Relaxed structures from a DFT study of Al on Ti's site at the stacking fault on (001) in TiSi2 (Fddd)

They can include metastable forms and reference structures, such as a clean host or a free molecule. Learned potentials proposed many of the starting structures, and made any amorphous part.

A guest at one site (AlSi72Ti35), relaxed in r2SCAN:
108
Lattice="7.1151 4.1322 0 -7.1573 4.1322 0 -1.1788 -2.0661 25.6527" pbc="T T T"
Si 1.16 0.673 1.023
Ti -1.2 2.066 1.026
Ti 3.559 2.066 1.026
Si -3.561 3.458 1.023
Si 1.197 3.457 1.023
Si 5.954 3.457 1.024
Si -1.24 4.806 1.024
Si 3.517 4.807 1.024
Ti 1.158 6.199 1.025
Si 0.016 1.389 3.155
Si -2.417 2.74 3.156
Si 2.34 2.739 3.156
Ti -4.78 4.13 3.152
Ti -0.023 4.13 3.153
Ti 4.734 4.13 3.152
Si -2.383 5.522 3.156
Si 2.374 5.522 3.155
Si -0.059 6.872 3.155
Ti 0.001 -0.001 5.285
Si -2.359 1.388 5.28
Si 2.396 1.388 5.281
Si -4.797 2.74 5.281
Si -0.04 2.74 5.281
Si 4.716 2.739 5.28
Ti -2.399 4.132 5.286
Ti 2.359 4.133 5.285
Si -0.005 5.52 5.281
Si -1.232 0.67 7.417
Ti -3.577 2.064 7.4
Ti 1.177 2.063 7.399
Si -5.925 3.453 7.416
Si -1.17 3.455 7.414
Si 3.589 3.458 7.417
Si -3.63 4.807 7.415
Si 1.127 4.808 7.417
Ti -1.224 6.195 7.4
Si 1.156 0.683 9.537
Si 1.207 3.444 9.536
Ti -1.203 2.069 9.559
Ti 3.566 2.061 9.56
Si -3.561 3.439 9.554
Si 5.97 3.444 9.552
Si -1.235 4.818 9.555
Si 3.506 4.815 9.552
Ti 1.161 6.197 9.58
Si 0.003 1.298 11.655
Si -2.421 2.795 11.697
Si 2.358 2.833 11.655
Ti -4.786 4.139 11.684
Ti -0.01 4.12 11.685
Ti 4.738 4.129 11.689
Si -2.375 5.467 11.697
Si 2.373 5.459 11.711
Si -0.054 6.935 11.71
Si -1.24 3.46 13.842
Si -3.564 4.809 13.841
Si -1.273 0.683 13.869
Ti -3.578 2.066 13.881
Al 1.177 2.069 13.868
Si -5.937 3.313 13.859
Si 3.625 3.451 13.87
Si 1.134 4.952 13.857
Ti -1.224 6.204 13.881
Ti 0.001 0.02 15.992
Si -2.348 1.376 16.009
Si 2.433 1.388 16.05
Si -4.811 2.767 16.014
Si -0.078 2.753 16.049
Si 4.702 2.763 16.009
Ti -2.403 4.134 15.996
Ti 2.352 4.116 15.994
Si 0.008 5.505 16.013
Si -4.723 1.385 18.146
Si -7.193 2.752 18.146
Ti -2.378 0.002 18.157
Si 0.042 1.398 18.163
Si -2.428 2.744 18.159
Si 2.316 2.738 18.164
Ti -4.775 4.13 18.173
Ti -0.021 4.141 18.174
Si -2.372 5.527 18.159
Si -1.161 -0.673 20.287
Si -3.595 0.678 20.288
Si 1.163 0.677 20.295
Ti -5.958 2.066 20.276
Ti -1.203 2.067 20.291
Ti 3.559 2.066 20.292
Si -3.556 3.461 20.295
Si 1.195 3.459 20.295
Si -1.243 4.809 20.295
Si -1.215 0.676 22.416
Ti -3.575 2.066 22.42
Ti 1.181 2.068 22.423
Si -5.941 3.456 22.414
Si -1.181 3.459 22.419
Si 3.574 3.458 22.417
Si -3.619 4.807 22.42
Si 1.141 4.811 22.414
Ti -1.222 6.201 22.421
Ti -0.002 -0.002 24.545
Si -2.359 1.392 24.549
Si 2.397 1.39 24.55
Si -4.796 2.741 24.549
Si -0.039 2.74 24.549
Si 4.717 2.741 24.549
Ti -2.401 4.131 24.548
Ti 2.357 4.132 24.545
Si -0.003 5.524 24.548

A guest at one site (AlSi72Ti35), relaxed in r2SCAN:
108
Lattice="7.1151 4.1322 0 -7.1573 4.1322 0 -1.1788 -2.0661 25.6527" pbc="T T T"
Si 1.162 0.675 1.024
Ti -1.199 2.066 1.025
Ti 3.56 2.067 1.026
Si -3.561 3.456 1.023
Si 1.197 3.456 1.024
Si 5.955 3.457 1.024
Si -1.238 4.807 1.024
Si 3.518 4.806 1.024
Ti 1.159 6.199 1.027
Si 0.016 1.39 3.154
Si -2.415 2.741 3.155
Si 2.342 2.74 3.155
Ti -4.779 4.13 3.152
Ti -0.022 4.131 3.151
Ti 4.735 4.129 3.151
Si -2.382 5.522 3.155
Si 2.374 5.522 3.155
Si -0.059 6.871 3.155
Ti 0.003 0 5.282
Si -2.359 1.387 5.279
Si 2.397 1.387 5.281
Si -4.795 2.74 5.279
Si -0.04 2.739 5.28
Si 4.719 2.74 5.281
Ti -2.398 4.132 5.284
Ti 2.359 4.131 5.283
Si -0.002 5.519 5.28
Si -1.229 0.672 7.411
Ti -3.579 2.063 7.397
Ti 1.178 2.063 7.398
Si -5.925 3.456 7.411
Si -1.168 3.456 7.414
Si 3.591 3.455 7.417
Si -3.631 4.805 7.418
Si 1.129 4.804 7.414
Ti -1.221 6.194 7.398
Si 1.155 0.685 9.546
Si -3.545 3.435 9.546
Si 5.963 3.439 9.545
Si 3.506 4.821 9.546
Ti -1.198 2.067 9.558
Ti 3.56 2.065 9.575
Si 1.208 3.439 9.555
Si -1.246 4.819 9.555
Ti 1.161 6.193 9.558
Si 0.021 1.315 11.69
Si -2.412 2.798 11.697
Si 2.333 2.796 11.712
Ti -4.771 4.132 11.673
Ti -0.019 4.13 11.692
Ti 4.731 4.127 11.672
Si -2.372 5.467 11.713
Si 2.373 5.464 11.699
Si -0.059 6.947 11.688
Si -1.226 0.769 13.805
Si -5.937 3.367 13.809
Ti -3.58 2.07 13.891
Ti 1.162 2.056 13.887
Si -1.184 3.404 13.86
Si 3.578 3.403 13.855
Si -3.622 4.864 13.853
Si 1.138 4.863 13.858
Ti -1.207 6.214 13.886
Al -0.006 0.001 15.982
Si -2.423 1.402 16.031
Si 2.479 1.413 16.007
Si -4.742 2.741 16.031
Si 4.631 2.725 16.008
Si -0.041 2.831 15.999
Ti -2.399 4.134 16.003
Ti 2.352 4.134 16.002
Si -0.005 5.442 15.999
Si 2.316 2.732 18.149
Si -2.359 5.538 18.148
Ti -2.361 -0.002 18.165
Si -4.727 1.387 18.159
Si 0.049 1.416 18.19
Si -7.209 2.722 18.191
Si -2.432 2.751 18.159
Ti -4.795 4.141 18.166
Ti -0.021 4.136 18.165
Si -1.151 -0.67 20.303
Si -3.59 0.673 20.288
Si 1.151 0.675 20.303
Ti -5.953 2.067 20.288
Ti -1.208 2.067 20.288
Ti 3.555 2.066 20.274
Si -3.567 3.464 20.288
Si 1.196 3.457 20.297
Si -1.239 4.813 20.297
Si -1.221 0.68 22.424
Ti -3.577 2.068 22.414
Ti 1.18 2.071 22.427
Si -5.937 3.455 22.424
Si -1.179 3.459 22.422
Si 3.575 3.456 22.416
Si -3.618 4.81 22.416
Si 1.135 4.808 22.422
Ti -1.22 6.198 22.427
Ti -0.002 -0.001 24.548
Si -2.364 1.393 24.549
Si -4.794 2.739 24.549
Ti -2.401 4.133 24.548
Ti 2.356 4.129 24.548
Si 2.396 1.391 24.551
Si -0.041 2.741 24.553
Si 4.719 2.741 24.551
Si -0.001 5.525 24.553

A guest at one site (AlSi72Ti35), relaxed in r2SCAN:
108
Lattice="7.1151 4.1322 0 -7.1573 4.1322 0 -1.1788 -2.0661 25.6527" pbc="T T T"
Si 1.161 0.675 1.026
Ti -1.197 2.066 1.028
Ti 3.558 2.067 1.03
Si -3.561 3.454 1.025
Si 1.198 3.456 1.028
Si 5.953 3.456 1.026
Si -1.242 4.807 1.028
Si 3.517 4.809 1.025
Ti 1.156 6.199 1.029
Si 0.017 1.391 3.158
Si -2.414 2.741 3.158
Si 2.342 2.741 3.159
Ti -4.781 4.13 3.154
Ti -0.023 4.13 3.154
Ti 4.735 4.13 3.153
Si -2.385 5.521 3.158
Si 2.372 5.521 3.157
Si -0.059 6.871 3.158
Ti 0.001 0 5.286
Si -2.361 1.387 5.283
Si 2.397 1.387 5.283
Si -4.797 2.74 5.283
Si -0.039 2.741 5.284
Si 4.719 2.741 5.285
Ti -2.399 4.131 5.287
Ti 2.359 4.132 5.286
Si -0.003 5.519 5.284
Si -1.23 0.672 7.418
Ti -3.58 2.064 7.401
Ti 1.178 2.062 7.402
Si -5.926 3.455 7.418
Si -1.169 3.455 7.418
Si 3.589 3.456 7.419
Si -3.63 4.804 7.419
Si 1.128 4.804 7.419
Ti -1.222 6.195 7.402
Si 1.154 0.687 9.556
Ti -1.197 2.064 9.569
Ti 3.561 2.065 9.567
Si -3.549 3.437 9.555
Si 1.208 3.436 9.554
Si 5.966 3.439 9.554
Si -1.247 4.819 9.554
Si 3.512 4.822 9.554
Ti 1.159 6.196 9.567
Si 0.02 1.333 11.705
Si -2.415 2.799 11.703
Si 2.346 2.803 11.705
Ti -4.776 4.13 11.681
Ti -0.019 4.127 11.683
Ti 4.738 4.133 11.682
Si -2.379 5.463 11.707
Si 2.374 5.46 11.706
Si -0.059 6.931 11.705
Si -5.947 3.397 13.842
Si -3.612 4.872 13.84
Si -1.204 0.727 13.854
Ti -3.57 2.063 13.873
Ti 1.17 2.075 13.873
Si -1.199 3.408 13.856
Si 3.57 3.39 13.854
Si 1.144 4.877 13.853
Ti -1.222 6.201 13.893
Ti 0.019 0.001 16.005
Si -2.346 1.362 15.995
Si 2.425 1.419 15.96
Si -4.825 2.718 15.961
Si -0.057 2.778 15.995
Si 4.702 2.756 16.012
Ti -2.422 4.134 16.006
Ti 2.355 4.132 16.01
Si 0.011 5.516 16.011
Si -0.031 1.428 18.129
Si -7.26 2.701 18.146
Si -2.369 2.71 18.13
Al -4.778 4.136 18.139
Si -2.299 5.568 18.145
Ti -2.376 0.001 18.166
Si -4.729 1.32 18.172
Si 2.329 2.816 18.174
Ti -0.022 4.138 18.167
Si -1.14 -0.668 20.283
Si -3.585 0.672 20.299
Si 1.132 0.675 20.315
Ti 3.549 2.047 20.275
Ti -5.953 2.086 20.274
Ti -1.202 2.066 20.279
Si -3.532 3.462 20.314
Si 1.184 3.465 20.299
Si -1.261 4.805 20.282
Si -1.22 0.676 22.423
Ti -3.579 2.064 22.42
Ti 1.181 2.073 22.421
Si 3.577 3.447 22.414
Si -5.927 3.466 22.425
Si -1.182 3.459 22.423
Si -3.63 4.801 22.426
Si 1.137 4.82 22.415
Ti -1.221 6.2 22.407
Si 4.719 2.738 24.549
Ti 2.356 4.131 24.539
Si -0.005 5.526 24.549
Ti -0.004 -0.001 24.551
Si -2.358 1.396 24.554
Si 2.396 1.396 24.556
Si -4.797 2.736 24.556
Si -0.043 2.737 24.554
Ti -2.4 4.131 24.552

A guest at one site (AlSi72Ti35), relaxed in r2SCAN:
108
Lattice="7.1151 4.1322 0 -7.1573 4.1322 0 -1.1788 -2.0661 25.6527" pbc="T T T"
Si 1.156 0.686 1.026
Ti -1.2 2.066 1.017
Ti 3.556 2.061 1.032
Si -3.557 3.445 1.025
Si 1.208 3.463 1.037
Si 5.956 3.457 1.033
Si -1.243 4.806 1.033
Si 3.508 4.799 1.037
Ti 1.161 6.205 1.033
Ti -4.781 4.129 3.149
Si 0.013 1.392 3.159
Si -2.415 2.736 3.159
Si 2.342 2.735 3.167
Ti -0.025 4.13 3.161
Ti 4.736 4.129 3.161
Si -2.381 5.526 3.165
Si 2.374 5.526 3.167
Si -0.062 6.868 3.165
Ti -0.001 0 5.29
Si -2.361 1.385 5.287
Si 2.397 1.383 5.285
Si -4.798 2.743 5.286
Si -0.039 2.741 5.287
Si 4.715 2.74 5.29
Ti -2.398 4.13 5.29
Ti 2.358 4.131 5.291
Si -0.002 5.518 5.29
Si -1.232 0.67 7.421
Ti -3.58 2.062 7.402
Ti 1.177 2.062 7.402
Si -5.928 3.455 7.421
Si -1.169 3.456 7.421
Si 3.587 3.454 7.422
Si -3.629 4.804 7.421
Si 1.128 4.804 7.422
Ti -1.223 6.194 7.405
Si 1.152 0.687 9.557
Ti -1.198 2.063 9.568
Ti 3.561 2.063 9.568
Si -3.551 3.436 9.556
Si 1.207 3.435 9.556
Si 5.966 3.436 9.557
Si -1.246 4.821 9.557
Si 3.511 4.821 9.558
Ti 1.16 6.197 9.567
Si 0.018 1.329 11.707
Si -2.415 2.798 11.705
Si 2.344 2.8 11.705
Ti -4.777 4.131 11.681
Ti -0.019 4.128 11.681
Ti 4.738 4.13 11.682
Si -2.381 5.464 11.707
Si 2.375 5.462 11.706
Si -0.055 6.933 11.705
Si -1.217 0.74 13.853
Ti -3.58 2.067 13.879
Ti 1.178 2.07 13.878
Si -5.942 3.399 13.853
Si -1.189 3.398 13.857
Si 3.572 3.396 13.855
Si -3.614 4.87 13.855
Si 1.14 4.869 13.851
Ti -1.221 6.204 13.88
Ti -0.004 -0.001 15.99
Si -2.351 1.375 16.006
Si 2.408 1.374 15.999
Si -4.813 2.762 16.002
Si -0.052 2.768 16
Si 4.706 2.766 16.008
Ti -2.402 4.135 16.003
Ti 2.358 4.138 15.989
Si 0.011 5.512 16.002
Si -4.726 1.398 18.137
Si 0.043 1.4 18.133
Si -7.187 2.741 18.138
Si -2.422 2.734 18.146
Si 2.316 2.738 18.132
Si -2.378 5.537 18.145
Ti -2.376 0.005 18.173
Ti -4.769 4.136 18.16
Ti -0.027 4.136 18.16
Si 1.139 0.651 20.248
Si 1.22 3.486 20.246
Si -1.147 -0.662 20.286
Si -3.608 0.668 20.286
Ti -5.958 2.066 20.288
Ti -1.181 2.065 20.286
Ti 3.536 2.069 20.286
Si -3.555 3.447 20.272
Si -1.244 4.825 20.272
Si -1.286 0.637 22.413
Ti -3.577 2.069 22.417
Al 1.18 2.069 22.415
Si -5.942 3.395 22.432
Si -1.238 3.489 22.393
Si 3.643 3.499 22.413
Si -3.56 4.779 22.394
Si 1.142 4.872 22.433
Ti -1.219 6.2 22.417
Ti 0.006 0.018 24.54
Si -2.345 1.397 24.545
Si 4.702 2.736 24.544
Ti -2.401 4.131 24.539
Ti 2.348 4.113 24.54
Si 2.43 1.394 24.584
Si -4.789 2.734 24.559
Si -0.073 2.738 24.584
Si -0.011 5.531 24.559

A guest at one site (AlSi72Ti35), relaxed in r2SCAN:
108
Lattice="7.1151 4.1322 0 -7.1573 4.1322 0 -1.1788 -2.0661 25.6527" pbc="T T T"
Ti -1.18 2.064 1.022
Ti 3.54 2.07 1.022
Si -3.557 3.446 1.035
Si 5.966 3.469 1.021
Si -1.243 4.817 1.035
Si 3.505 4.796 1.021
Ti 1.158 6.2 1.021
Si 1.141 0.649 1.061
Si 1.215 3.484 1.06
Ti 4.733 4.129 3.144
Si 0.025 1.395 3.171
Si -2.408 2.731 3.159
Si 2.33 2.733 3.17
Ti -4.775 4.129 3.159
Ti -0.029 4.131 3.16
Si -2.392 5.53 3.159
Si 2.374 5.524 3.167
Si -0.061 6.87 3.168
Ti 0 -0.003 5.295
Si -2.359 1.382 5.286
Si 2.399 1.383 5.294
Si -4.804 2.739 5.293
Si -0.045 2.743 5.294
Si 4.715 2.743 5.286
Ti -2.4 4.131 5.283
Ti 2.358 4.133 5.295
Si 0 5.519 5.293
Si -1.23 0.67 7.424
Ti -3.581 2.06 7.405
Ti 1.176 2.061 7.407
Si -5.927 3.456 7.426
Si -1.173 3.456 7.422
Si 3.586 3.455 7.423
Si -3.629 4.801 7.423
Si 1.125 4.802 7.427
Ti -1.224 6.195 7.406
Si 1.154 0.688 9.56
Ti -1.198 2.063 9.569
Ti 3.56 2.063 9.569
Si -3.553 3.432 9.559
Si 1.208 3.435 9.559
Si 5.964 3.435 9.559
Si -1.245 4.821 9.56
Si 3.509 4.82 9.56
Ti 1.16 6.195 9.572
Si 0.018 1.33 11.71
Si -2.413 2.799 11.707
Si 2.344 2.801 11.708
Ti -4.778 4.128 11.683
Ti -0.019 4.13 11.683
Ti 4.737 4.129 11.683
Si -2.383 5.463 11.709
Si 2.375 5.46 11.71
Si -0.058 6.932 11.708
Si -1.217 0.738 13.855
Ti -3.58 2.07 13.88
Ti 1.177 2.07 13.883
Si -5.945 3.397 13.857
Si -1.186 3.397 13.858
Si 3.572 3.4 13.857
Si -3.619 4.868 13.855
Si 1.14 4.868 13.856
Ti -1.222 6.2 13.883
Ti -0.002 0.002 15.994
Si -2.351 1.379 16.004
Si 2.403 1.378 16.005
Si -4.808 2.763 16.004
Si -0.051 2.766 16.008
Si 4.71 2.764 16.006
Ti -2.404 4.135 15.994
Ti 2.357 4.134 15.995
Si 0.005 5.507 16.007
Si -4.723 1.4 18.139
Si 0.031 1.4 18.137
Si -7.187 2.738 18.137
Si -2.433 2.739 18.139
Si 2.33 2.741 18.145
Si -2.371 5.531 18.144
Ti -2.378 0.005 18.156
Ti -4.775 4.136 18.157
Ti -0.018 4.137 18.169
Si -1.148 -0.666 20.269
Si -3.598 0.681 20.274
Si 1.149 0.674 20.27
Ti -5.96 2.061 20.275
Ti -1.197 2.072 20.275
Ti 3.558 2.068 20.29
Si 1.203 3.447 20.282
Si -3.557 3.458 20.273
Si -1.242 4.825 20.282
Si -1.248 0.673 22.374
Ti 1.175 2.05 22.42
Ti -3.575 2.07 22.42
Si -5.905 3.463 22.374
Si -1.19 3.468 22.399
Si 3.591 3.464 22.415
Si -3.631 4.804 22.414
Si 1.15 4.801 22.399
Ti -1.211 6.22 22.419
Al 0 0 24.543
Si 2.466 1.43 24.546
Si 4.652 2.703 24.546
Si -0.039 2.804 24.527
Ti -2.399 4.131 24.544
Ti 2.356 4.133 24.543
Si -0.003 5.462 24.527
Si -2.415 1.422 24.565
Si -4.741 2.711 24.565
